Relaxed structures from a DFT study of W on Pd's site at the 1/2⟨110⟩ edge dislocation in Pd (Fm-3m)

They can include metastable forms and reference structures, such as a clean host or a free molecule. Learned potentials proposed many of the starting structures, and made any amorphous part.

The defect in the dipole's cell (Pd743W), relaxed in PBEsol with the first 502 atoms held:
744
Lattice="42.7653 0 0 0.0709 26.8455 2.3746 0 0 9.4982" pbc="T T T"
Pd 19.952 1.072 0.744
Pd 17.099 1.223 0.717
Pd 11.375 1.429 0.677
Pd 14.242 1.353 0.69
Pd 28.56 7.422 0.691
Pd 31.296 7.415 0.692
Pd 34.032 7.45 0.688
Pd 25.825 7.469 0.686
Pd 36.768 7.527 0.678
Pd 23.094 7.56 0.677
Pd 17.703 7.836 0.699
Pd 2.09 7.926 0.721
Pd 28.476 0.742 0.797
Pd 31.314 0.733 0.797
Pd 25.638 0.809 0.789
Pd 34.149 0.783 0.792
Pd 22.799 0.926 0.769
Pd 36.985 0.884 0.775
Pd 39.826 1.018 0.753
Pd 15.075 7.994 0.783
Pd 4.701 8.055 0.832
Pd 12.482 8.064 0.921
Pd 9.889 8.043 1.013
Pd 7.291 8.064 0.969
Pd 1.243 3.424 1.444
Pd 15.761 3.484 1.424
Pd 4.111 3.552 1.403
Pd 7.01 3.616 1.367
Pd 9.948 3.619 1.358
Pd 12.875 3.589 1.381
Pd 29.904 2.946 1.537
Pd 27.099 2.981 1.532
Pd 32.707 2.965 1.535
Pd 35.514 3.035 1.523
Pd 24.288 3.066 1.517
Pd 38.33 3.146 1.502
Pd 21.464 3.19 1.493
Pd 18.623 3.336 1.463
Pd 41.16 3.28 1.475
Pd 27.237 9.691 1.487
Pd 29.941 9.666 1.484
Pd 32.646 9.678 1.485
Pd 35.349 9.732 1.488
Pd 24.538 9.759 1.493
Pd 38.043 9.832 1.492
Pd 21.853 9.876 1.502
Pd 19.187 10.027 1.525
Pd 40.721 9.968 1.505
Pd 24.655 16.544 1.531
Pd 27.312 16.476 1.466
Pd 35.27 16.51 1.518
Pd 16.535 10.191 1.566
Pd 13.882 10.313 1.624
Pd 22.004 16.691 1.582
Pd 19.348 16.853 1.617
Pd 16.674 16.993 1.633
Pd 11.226 10.348 1.686
Pd 8.475 5.786 1.98
Pd 11.438 5.781 2
Pd 14.426 5.729 2.107
Pd 5.493 5.775 2.059
Pd 28.671 18.769 2.139
Pd 31.27 18.771 2.126
Pd 39.642 5.413 2.242
Pd 20.17 5.457 2.229
Pd 42.453 5.544 2.21
Pd 17.334 5.599 2.187
Pd 2.546 5.68 2.16
Pd 33.861 18.747 2.239
Pd 25.754 5.236 2.28
Pd 28.529 5.183 2.29
Pd 31.3 5.176 2.292
Pd 34.073 5.216 2.284
Pd 22.97 5.331 2.259
Pd 36.852 5.298 2.267
Pd 28.608 11.935 2.284
Pd 31.292 11.929 2.282
Pd 25.925 11.978 2.299
Pd 33.977 11.957 2.293
Pd 36.66 12.037 2.307
Pd 23.247 12.076 2.317
Pd 20.579 12.222 2.337
Pd 26.081 18.765 2.265
Pd 17.918 12.384 2.362
Pd 15.253 12.525 2.39
Pd 23.479 18.884 2.389
Pd 20.831 19.043 2.447
Pd 27.077 25.413 2.45
Pd 24.215 25.512 2.43
Pd 35.701 25.475 2.435
Pd 21.361 25.654 2.402
Pd 18.509 25.806 2.376
Pd 15.665 25.943 2.352
Pd 18.136 19.185 2.457
Pd 29.957 25.375 2.454
Pd 32.839 25.394 2.452
Pd 21.734 7.62 3.048
Pd 38.132 7.58 3.047
Pd 40.849 7.706 3.042
Pd 38.405 0.949 3.139
Pd 21.376 0.997 3.132
Pd 18.526 1.148 3.105
Pd 15.671 1.293 3.078
Pd 12.811 1.399 3.056
Pd 27.192 7.44 3.064
Pd 29.928 7.414 3.066
Pd 32.664 7.428 3.065
Pd 24.458 7.51 3.056
Pd 35.4 7.484 3.058
Pd 0.767 7.849 3.065
Pd 19.036 7.759 3.056
Pd 16.382 7.917 3.107
Pd 3.401 8 3.143
Pd 27.286 14.213 3.079
Pd 29.957 14.196 3.06
Pd 32.628 14.201 3.073
Pd 35.302 14.25 3.103
Pd 24.613 14.282 3.111
Pd 21.947 14.417 3.14
Pd 29.895 0.73 3.172
Pd 27.057 0.769 3.169
Pd 32.732 0.751 3.17
Pd 35.567 0.828 3.159
Pd 24.219 0.863 3.154
Pd 13.777 8.047 3.224
Pd 19.286 14.579 3.166
Pd 16.62 14.729 3.186
Pd 16.91 21.475 3.249
Pd 5.997 8.076 3.279
Pd 22.554 21.204 3.323
Pd 19.713 21.346 3.279
Pd 8.589 8.047 3.383
Pd 11.187 8.053 3.356
Pd 25.473 21.079 3.41
Pd 34.409 21.052 3.43
Pd 28.462 21.038 3.511
Pd 31.424 21.034 3.52
Pd 8.476 3.621 3.733
Pd 11.417 3.611 3.74
Pd 17.194 3.412 3.819
Pd 42.581 3.352 3.835
Pd 2.674 3.493 3.799
Pd 14.322 3.546 3.776
Pd 5.555 3.595 3.758
Pd 28.638 16.471 3.814
Pd 31.287 16.468 3.807
Pd 31.305 2.949 3.912
Pd 25.695 3.018 3.901
Pd 28.502 2.957 3.91
Pd 34.11 2.994 3.905
Pd 22.878 3.124 3.88
Pd 36.921 3.086 3.888
Pd 39.743 3.211 3.863
Pd 20.046 3.261 3.853
Pd 25.887 9.719 3.865
Pd 28.589 9.673 3.86
Pd 31.293 9.667 3.858
Pd 33.998 9.699 3.861
Pd 23.193 9.812 3.871
Pd 36.698 9.776 3.864
Pd 20.518 9.949 3.886
Pd 39.384 9.897 3.871
Pd 17.86 10.109 3.918
Pd 25.983 16.498 3.874
Pd 33.941 16.477 3.86
Pd 23.329 16.611 3.933
Pd 36.597 16.566 3.922
Pd 12.553 10.34 4.032
Pd 15.209 10.262 3.968
Pd 20.678 16.774 3.976
Pd 18.014 16.927 4.001
Pd 15.33 17.049 4.011
Pd 21.264 23.466 4.046
Pd 18.42 23.614 4.015
Pd 15.594 23.741 3.99
Pd 27.017 23.224 4.127
Pd 29.948 23.201 4.147
Pd 32.884 23.208 4.133
Pd 24.128 23.321 4.086
Pd 35.778 23.281 4.095
Pd 6.989 5.788 4.382
Pd 9.954 5.783 4.352
Pd 12.933 5.767 4.423
Pd 4.006 5.738 4.491
Pd 15.892 5.67 4.529
Pd 29.97 18.778 4.488
Pd 32.567 18.753 4.546
Pd 24.363 5.279 4.645
Pd 21.572 5.391 4.62
Pd 38.245 5.352 4.63
Pd 18.758 5.527 4.585
Pd 41.043 5.477 4.601
Pd 1.108 5.613 4.563
Pd 27.376 18.756 4.569
Pd 27.142 5.204 4.661
Pd 29.914 5.174 4.666
Pd 32.686 5.19 4.664
Pd 35.461 5.252 4.652
Pd 29.95 11.928 4.655
Pd 32.635 11.937 4.661
Pd 24.585 12.019 4.683
Pd 27.267 11.95 4.665
Pd 35.319 11.989 4.675
Pd 21.912 12.145 4.7
Pd 37.998 12.097 4.69
Pd 19.249 12.303 4.723
Pd 24.784 18.811 4.709
Pd 35.158 18.776 4.685
Pd 17.086 25.878 4.738
Pd 14.246 25.999 4.718
Pd 16.587 12.46 4.75
Pd 13.917 12.572 4.78
Pd 22.162 18.965 4.8
Pd 19.489 19.117 4.83
Pd 16.778 19.246 4.829
Pd 28.514 25.386 4.828
Pd 31.4 25.377 4.828
Pd 34.272 25.427 4.82
Pd 25.645 25.455 4.817
Pd 37.128 25.535 4.797
Pd 22.787 25.58 4.791
Pd 19.934 25.73 4.764
Pd 11.375 1.429 5.426
Pd 14.242 1.353 5.44
Pd 28.56 7.422 5.44
Pd 31.296 7.415 5.441
Pd 34.032 7.45 5.437
Pd 25.825 7.469 5.435
Pd 36.768 7.527 5.427
Pd 23.094 7.56 5.426
Pd 39.493 7.641 5.417
Pd 20.381 7.686 5.423
Pd 17.703 7.836 5.448
Pd 42.196 7.776 5.423
Pd 28.622 14.201 5.441
Pd 31.292 14.196 5.437
Pd 28.476 0.742 5.546
Pd 31.314 0.733 5.546
Pd 25.638 0.809 5.538
Pd 34.149 0.783 5.541
Pd 22.799 0.926 5.518
Pd 36.985 0.884 5.524
Pd 39.826 1.018 5.502
Pd 19.952 1.072 5.493
Pd 17.099 1.223 5.466
Pd 2.09 7.926 5.47
Pd 15.075 7.994 5.532
Pd 25.949 14.239 5.47
Pd 33.965 14.218 5.462
Pd 23.279 14.343 5.501
Pd 36.638 14.301 5.492
Pd 20.617 14.498 5.528
Pd 4.701 8.055 5.581
Pd 17.954 14.658 5.551
Pd 15.282 14.788 5.569
Pd 18.308 21.413 5.638
Pd 15.515 21.529 5.611
Pd 7.291 8.064 5.718
Pd 12.482 8.064 5.67
Pd 24 21.135 5.733
Pd 35.89 21.095 5.75
Pd 21.126 21.276 5.673
Pd 9.889 8.043 5.763
Pd 26.969 21.048 5.843
Pd 29.944 21.037 5.902
Pd 32.912 21.034 5.86
Pd 7.01 3.616 6.116
Pd 9.948 3.619 6.107
Pd 12.875 3.589 6.13
Pd 21.464 3.19 6.242
Pd 18.623 3.336 6.212
Pd 41.16 3.28 6.225
Pd 1.243 3.424 6.193
Pd 15.761 3.484 6.173
Pd 4.111 3.552 6.153
Pd 27.237 9.691 6.236
Pd 29.941 9.666 6.233
Pd 32.646 9.678 6.234
Pd 35.349 9.732 6.237
Pd 24.538 9.759 6.242
Pd 38.043 9.832 6.241
Pd 27.312 16.476 6.215
Pd 29.963 16.471 6.176
Pd 32.613 16.466 6.203
Pd 29.904 2.946 6.286
Pd 27.099 2.981 6.281
Pd 32.707 2.965 6.284
Pd 35.514 3.035 6.272
Pd 24.288 3.066 6.266
Pd 38.33 3.146 6.251
Pd 21.853 9.876 6.251
Pd 19.187 10.027 6.274
Pd 40.721 9.968 6.254
Pd 16.535 10.191 6.316
Pd 24.655 16.544 6.28
Pd 35.27 16.51 6.268
Pd 22.004 16.691 6.331
Pd 11.226 10.348 6.435
Pd 13.882 10.313 6.373
Pd 19.348 16.853 6.366
Pd 16.674 16.993 6.382
Pd 22.693 23.391 6.439
Pd 19.839 23.541 6.404
Pd 17.005 23.681 6.376
Pd 28.478 23.206 6.516
Pd 31.42 23.2 6.519
Pd 34.336 23.234 6.49
Pd 25.568 23.262 6.482
Pd 8.475 5.786 6.729
Pd 11.438 5.781 6.749
Pd 5.493 5.775 6.808
Pd 17.334 5.599 6.937
Pd 2.546 5.68 6.909
Pd 14.426 5.729 6.856
Pd 28.671 18.769 6.888
Pd 31.27 18.771 6.875
Pd 25.754 5.236 7.029
Pd 28.529 5.183 7.039
Pd 31.3 5.176 7.041
Pd 34.073 5.216 7.034
Pd 22.97 5.331 7.008
Pd 36.852 5.298 7.016
Pd 39.642 5.413 6.991
Pd 20.17 5.457 6.978
Pd 42.453 5.544 6.959
Pd 28.608 11.935 7.033
Pd 31.292 11.929 7.031
Pd 25.925 11.978 7.048
Pd 33.977 11.957 7.042
Pd 33.861 18.747 6.988
Pd 26.081 18.765 7.015
Pd 36.66 12.037 7.057
Pd 23.247 12.076 7.066
Pd 20.579 12.222 7.086
Pd 17.918 12.384 7.111
Pd 15.253 12.525 7.139
Pd 23.479 18.884 7.138
Pd 18.509 25.806 7.125
Pd 15.665 25.943 7.102
Pd 20.831 19.043 7.196
Pd 18.136 19.185 7.206
Pd 27.077 25.413 7.199
Pd 29.957 25.375 7.203
Pd 32.839 25.394 7.201
Pd 24.215 25.512 7.179
Pd 35.701 25.475 7.185
Pd 21.361 25.654 7.152
Pd 15.671 1.293 7.827
Pd 12.811 1.399 7.805
Pd 27.192 7.44 7.813
Pd 29.928 7.414 7.815
Pd 32.664 7.428 7.814
Pd 24.458 7.51 7.805
Pd 35.4 7.484 7.807
Pd 21.734 7.62 7.797
Pd 38.132 7.58 7.796
Pd 40.849 7.706 7.791
Pd 0.767 7.849 7.814
Pd 19.036 7.759 7.804
Pd 27.286 14.213 7.828
Pd 29.957 14.196 7.809
Pd 32.628 14.201 7.822
Pd 29.895 0.73 7.921
Pd 27.057 0.769 7.918
Pd 32.732 0.751 7.919
Pd 35.567 0.828 7.908
Pd 24.219 0.863 7.903
Pd 38.405 0.949 7.887
Pd 21.376 0.997 7.88
Pd 18.526 1.148 7.854
Pd 16.382 7.917 7.856
Pd 3.401 8 7.892
Pd 35.302 14.25 7.852
Pd 24.613 14.282 7.861
Pd 21.947 14.417 7.889
Pd 19.286 14.579 7.915
Pd 16.62 14.729 7.935
Pd 13.777 8.047 7.973
Pd 5.997 8.076 8.028
Pd 19.713 21.346 8.029
Pd 16.91 21.475 7.998
Pd 8.589 8.047 8.132
Pd 11.187 8.053 8.105
Pd 22.554 21.204 8.073
Pd 25.473 21.079 8.159
Pd 34.409 21.052 8.179
Pd 28.462 21.038 8.261
Pd 31.423 21.034 8.269
Pd 2.674 3.493 8.548
Pd 14.322 3.546 8.525
Pd 5.555 3.595 8.507
Pd 8.476 3.621 8.482
Pd 11.417 3.611 8.489
Pd 22.878 3.124 8.629
Pd 36.921 3.086 8.637
Pd 39.743 3.211 8.612
Pd 20.046 3.261 8.602
Pd 17.194 3.412 8.568
Pd 42.581 3.352 8.584
Pd 25.887 9.719 8.614
Pd 28.589 9.673 8.609
Pd 31.293 9.667 8.607
Pd 33.998 9.699 8.61
Pd 23.193 9.812 8.62
Pd 36.698 9.776 8.613
Pd 20.518 9.949 8.635
Pd 39.384 9.897 8.62
Pd 25.983 16.498 8.622
Pd 28.638 16.471 8.563
Pd 31.287 16.468 8.556
Pd 33.941 16.477 8.609
Pd 31.305 2.949 8.66
Pd 25.695 3.018 8.65
Pd 28.502 2.957 8.659
Pd 34.11 2.994 8.654
Pd 17.86 10.109 8.667
Pd 15.209 10.262 8.717
Pd 23.329 16.611 8.682
Pd 36.597 16.566 8.671
Pd 20.678 16.774 8.725
Pd 18.014 16.927 8.75
Pd 15.594 23.741 8.739
Pd 12.553 10.34 8.781
Pd 15.33 17.049 8.76
Pd 24.128 23.321 8.835
Pd 35.778 23.281 8.844
Pd 21.264 23.466 8.795
Pd 18.42 23.614 8.764
Pd 27.017 23.224 8.877
Pd 29.948 23.201 8.896
Pd 32.884 23.208 8.882
Pd 6.989 5.788 9.131
Pd 9.954 5.783 9.101
Pd 4.006 5.738 9.24
Pd 12.933 5.767 9.172
Pd 29.97 18.778 9.237
Pd 18.758 5.527 9.334
Pd 1.108 5.613 9.312
Pd 15.892 5.67 9.278
Pd 27.376 18.756 9.318
Pd 32.567 18.753 9.295
Pd 27.142 5.204 9.41
Pd 29.914 5.174 9.415
Pd 32.686 5.19 9.413
Pd 24.363 5.279 9.394
Pd 35.461 5.252 9.401
Pd 21.572 5.391 9.368
Pd 38.245 5.352 9.379
Pd 41.043 5.477 9.35
Pd 29.95 11.928 9.404
Pd 32.635 11.937 9.41
Pd 24.585 12.02 9.431
Pd 27.267 11.95 9.414
Pd 35.319 11.989 9.424
Pd 21.912 12.145 9.449
Pd 37.998 12.097 9.438
Pd 35.158 18.776 9.434
Pd 19.249 12.303 9.472
Pd 16.587 12.46 9.499
Pd 13.917 12.572 9.529
Pd 24.784 18.811 9.458
Pd 22.162 18.965 9.549
Pd 37.128 25.535 9.546
Pd 22.787 25.58 9.54
Pd 19.934 25.73 9.513
Pd 17.086 25.878 9.487
Pd 14.246 25.999 9.467
Pd 19.489 19.117 9.579
Pd 16.778 19.246 9.578
Pd 28.514 25.386 9.577
Pd 31.4 25.377 9.577
Pd 34.272 25.427 9.569
Pd 25.645 25.455 9.565
Pd 39.493 7.641 10.166
Pd 20.381 7.686 10.172
Pd 42.196 7.776 10.172
Pd 25.949 14.239 10.219
Pd 28.622 14.201 10.19
Pd 31.292 14.196 10.186
Pd 33.965 14.218 10.21
Pd 23.279 14.343 10.25
Pd 36.638 14.301 10.241
Pd 20.617 14.498 10.277
Pd 17.954 14.658 10.3
Pd 15.282 14.788 10.318
Pd 21.126 21.276 10.422
Pd 18.308 21.413 10.386
Pd 15.515 21.529 10.36
Pd 24 21.135 10.482
Pd 35.89 21.095 10.499
Pd 26.969 21.048 10.592
Pd 32.912 21.034 10.609
Pd 29.944 21.037 10.651
Pd 29.963 16.471 10.925
Pd 32.613 16.466 10.952
Pd 17.005 23.681 11.125
Pd 34.336 23.234 11.239
Pd 25.568 23.262 11.231
Pd 22.693 23.391 11.188
Pd 19.839 23.541 11.153
Pd 28.478 23.206 11.265
Pd 31.42 23.2 11.267
Pd 42.673 1.164 0.728
Pd 2.76 1.299 0.701
Pd 5.615 1.401 0.68
Pd 8.49 1.446 0.674
Pd 0.616 10.121 1.538
Pd 3.268 10.272 1.588
Pd 37.922 16.638 1.572
Pd 40.577 16.796 1.613
Pd 0.486 16.942 1.636
Pd 3.187 17.093 1.647
Pd 11.282 17.144 1.645
Pd 13.984 17.092 1.638
Pd 8.573 17.155 1.648
Pd 5.924 10.352 1.651
Pd 8.577 10.351 1.7
Pd 5.854 17.164 1.65
Pd 39.333 12.167 2.324
Pd 41.997 12.319 2.347
Pd 4.318 25.996 2.342
Pd 12.827 26.042 2.337
Pd 7.152 26.072 2.333
Pd 9.99 26.089 2.332
Pd 1.894 12.473 2.375
Pd 4.565 12.589 2.404
Pd 7.239 12.625 2.433
Pd 9.909 12.622 2.442
Pd 12.581 12.601 2.421
Pd 36.458 18.837 2.371
Pd 39.092 18.99 2.442
W 4.472 19.343 2.44
Pd 15.416 19.299 2.449
Pd 7.164 19.394 2.436
Pd 9.942 19.405 2.436
Pd 12.688 19.374 2.44
Pd 38.554 25.603 2.409
Pd 41.402 25.749 2.385
Pd 1.48 25.886 2.361
Pd 41.788 19.131 2.459
Pd 1.782 19.254 2.451
Pd 41.248 1.092 3.116
Pd 1.333 1.236 3.089
Pd 4.186 1.359 3.062
Pd 7.05 1.433 3.05
Pd 9.935 1.445 3.05
Pd 37.972 14.366 3.13
Pd 40.633 14.519 3.157
Pd 0.532 14.669 3.18
Pd 3.208 14.806 3.196
Pd 13.942 14.833 3.203
Pd 5.891 14.88 3.211
Pd 8.577 14.89 3.222
Pd 11.26 14.882 3.218
Pd 3.055 21.497 3.219
Pd 5.777 21.57 3.206
Pd 8.567 21.642 3.206
Pd 11.347 21.631 3.211
Pd 14.125 21.575 3.227
Pd 37.344 21.156 3.336
Pd 40.198 21.291 3.285
Pd 0.248 21.42 3.251
Pd 42.053 10.044 3.893
Pd 1.942 10.201 3.935
Pd 4.595 10.324 3.991
Pd 39.246 16.717 3.969
Pd 41.906 16.868 3.999
Pd 1.815 16.994 4.014
Pd 4.52 17.136 3.987
Pd 7.235 17.137 4.022
Pd 12.634 17.124 4.017
Pd 9.934 17.151 4.02
Pd 41.494 23.557 4.021
Pd 1.558 23.687 3.997
Pd 4.367 23.788 3.982
Pd 12.78 23.83 3.972
Pd 7.169 23.855 3.967
Pd 9.973 23.871 3.964
Pd 9.901 10.348 4.076
Pd 7.251 10.357 4.055
Pd 38.646 23.412 4.053
Pd 40.666 12.243 4.709
Pd 0.563 12.397 4.736
Pd 42.821 25.824 4.748
Pd 2.898 25.95 4.724
Pd 5.736 26.045 4.709
Pd 8.574 26.093 4.707
Pd 11.409 26.072 4.708
Pd 3.229 12.536 4.764
Pd 5.901 12.611 4.795
Pd 8.574 12.624 4.817
Pd 11.244 12.617 4.809
Pd 37.772 18.913 4.79
Pd 40.438 19.061 4.827
Pd 0.383 19.191 4.823
Pd 3.126 19.303 4.785
Pd 14.049 19.342 4.82
Pd 5.818 19.373 4.776
Pd 8.572 19.402 4.802
Pd 11.312 19.394 4.81
Pd 39.978 25.674 4.771
Pd 5.616 1.404 5.43
Pd 8.49 1.446 5.424
Pd 42.673 1.164 5.478
Pd 2.759 1.302 5.451
Pd 39.304 14.442 5.519
Pd 41.966 14.597 5.546
Pd 1.868 14.736 5.565
Pd 4.548 14.844 5.575
Pd 7.234 14.883 5.594
Pd 9.917 14.891 5.598
Pd 12.6 14.865 5.586
Pd 41.612 21.356 5.639
Pd 1.643 21.477 5.614
Pd 4.416 21.582 5.615
Pd 7.183 21.629 5.585
Pd 9.955 21.641 5.58
Pd 12.732 21.608 5.591
Pd 38.783 21.223 5.68
Pd 0.616 10.122 6.287
Pd 3.267 10.268 6.336
Pd 37.923 16.639 6.322
Pd 8.572 23.872 6.337
Pd 11.375 23.856 6.341
Pd 5.924 10.347 6.399
Pd 8.577 10.351 6.448
Pd 40.578 16.797 6.363
Pd 0.482 16.94 6.384
Pd 3.17 17.058 6.377
Pd 5.872 17.129 6.381
Pd 11.28 17.145 6.395
Pd 13.982 17.093 6.389
Pd 8.577 17.154 6.396
Pd 37.215 23.343 6.446
Pd 40.074 23.484 6.41
Pd 0.144 23.626 6.38
Pd 2.961 23.749 6.366
Pd 5.771 23.835 6.351
Pd 14.185 23.79 6.354
Pd 39.333 12.167 7.073
Pd 41.997 12.32 7.096
Pd 1.894 12.469 7.125
Pd 36.46 18.837 7.121
Pd 41.402 25.748 7.133
Pd 1.48 25.89 7.109
Pd 4.318 26.01 7.086
Pd 12.827 26.042 7.085
Pd 7.153 26.076 7.081
Pd 9.99 26.088 7.081
Pd 4.564 12.575 7.156
Pd 7.239 12.619 7.184
Pd 9.909 12.623 7.191
Pd 12.581 12.602 7.171
Pd 39.101 18.989 7.191
Pd 41.79 19.13 7.208
Pd 1.742 19.253 7.201
Pd 4.471 19.344 7.191
Pd 15.414 19.299 7.198
Pd 7.205 19.395 7.185
Pd 9.941 19.405 7.185
Pd 12.678 19.374 7.189
Pd 38.555 25.601 7.158
Pd 1.334 1.234 7.839
Pd 4.186 1.356 7.814
Pd 7.049 1.431 7.8
Pd 9.933 1.444 7.799
Pd 41.249 1.091 7.865
Pd 37.972 14.367 7.88
Pd 40.636 14.521 7.908
Pd 0.535 14.671 7.932
Pd 3.207 14.796 7.943
Pd 13.942 14.834 7.952
Pd 5.891 14.867 7.958
Pd 8.574 14.892 7.974
Pd 11.257 14.884 7.968
Pd 40.2 21.292 8.034
Pd 0.239 21.422 8.001
Pd 3.025 21.53 7.991
Pd 5.804 21.607 7.977
Pd 8.575 21.644 7.956
Pd 11.345 21.632 7.96
Pd 14.123 21.574 7.974
Pd 37.347 21.156 8.083
Pd 42.053 10.043 8.642
Pd 1.942 10.199 8.684
Pd 4.595 10.322 8.742
Pd 39.251 16.719 8.719
Pd 4.519 17.094 8.747
Pd 1.551 23.692 8.745
Pd 4.367 23.792 8.73
Pd 12.78 23.83 8.721
Pd 7.174 23.861 8.716
Pd 9.975 23.872 8.713
Pd 9.902 10.348 8.825
Pd 7.252 10.354 8.805
Pd 41.914 16.873 8.752
Pd 1.828 17.008 8.761
Pd 7.219 17.149 8.768
Pd 12.63 17.125 8.766
Pd 9.924 17.156 8.773
Pd 38.646 23.413 8.801
Pd 41.492 23.557 8.77
Pd 40.665 12.242 9.458
Pd 0.561 12.394 9.484
Pd 3.228 12.537 9.514
Pd 5.902 12.612 9.545
Pd 37.772 18.913 9.538
Pd 39.979 25.674 9.52
Pd 42.825 25.821 9.496
Pd 2.9 25.948 9.473
Pd 5.734 26.043 9.458
Pd 8.571 26.09 9.455
Pd 11.408 26.072 9.457
Pd 8.576 12.62 9.565
Pd 11.245 12.617 9.558
Pd 40.437 19.063 9.581
Pd 0.38 19.198 9.588
Pd 3.123 19.306 9.607
Pd 14.049 19.342 9.567
Pd 5.818 19.375 9.598
Pd 8.573 19.408 9.568
Pd 11.312 19.396 9.564
Pd 39.304 14.441 10.268
Pd 41.967 14.596 10.294
Pd 1.871 14.744 10.313
Pd 4.548 14.853 10.327
Pd 7.231 14.891 10.342
Pd 9.916 14.89 10.347
Pd 12.6 14.864 10.335
Pd 7.199 21.64 10.332
Pd 9.964 21.646 10.334
Pd 12.736 21.609 10.341
Pd 38.777 21.224 10.431
Pd 41.601 21.36 10.394
Pd 1.623 21.489 10.362
Pd 4.415 21.54 10.375
Pd 0.139 23.629 11.134
Pd 2.962 23.739 11.111
Pd 5.769 23.824 11.097
Pd 14.186 23.791 11.103
Pd 8.576 23.874 11.09
Pd 11.378 23.858 11.092
Pd 37.214 23.343 11.196
Pd 40.069 23.486 11.161
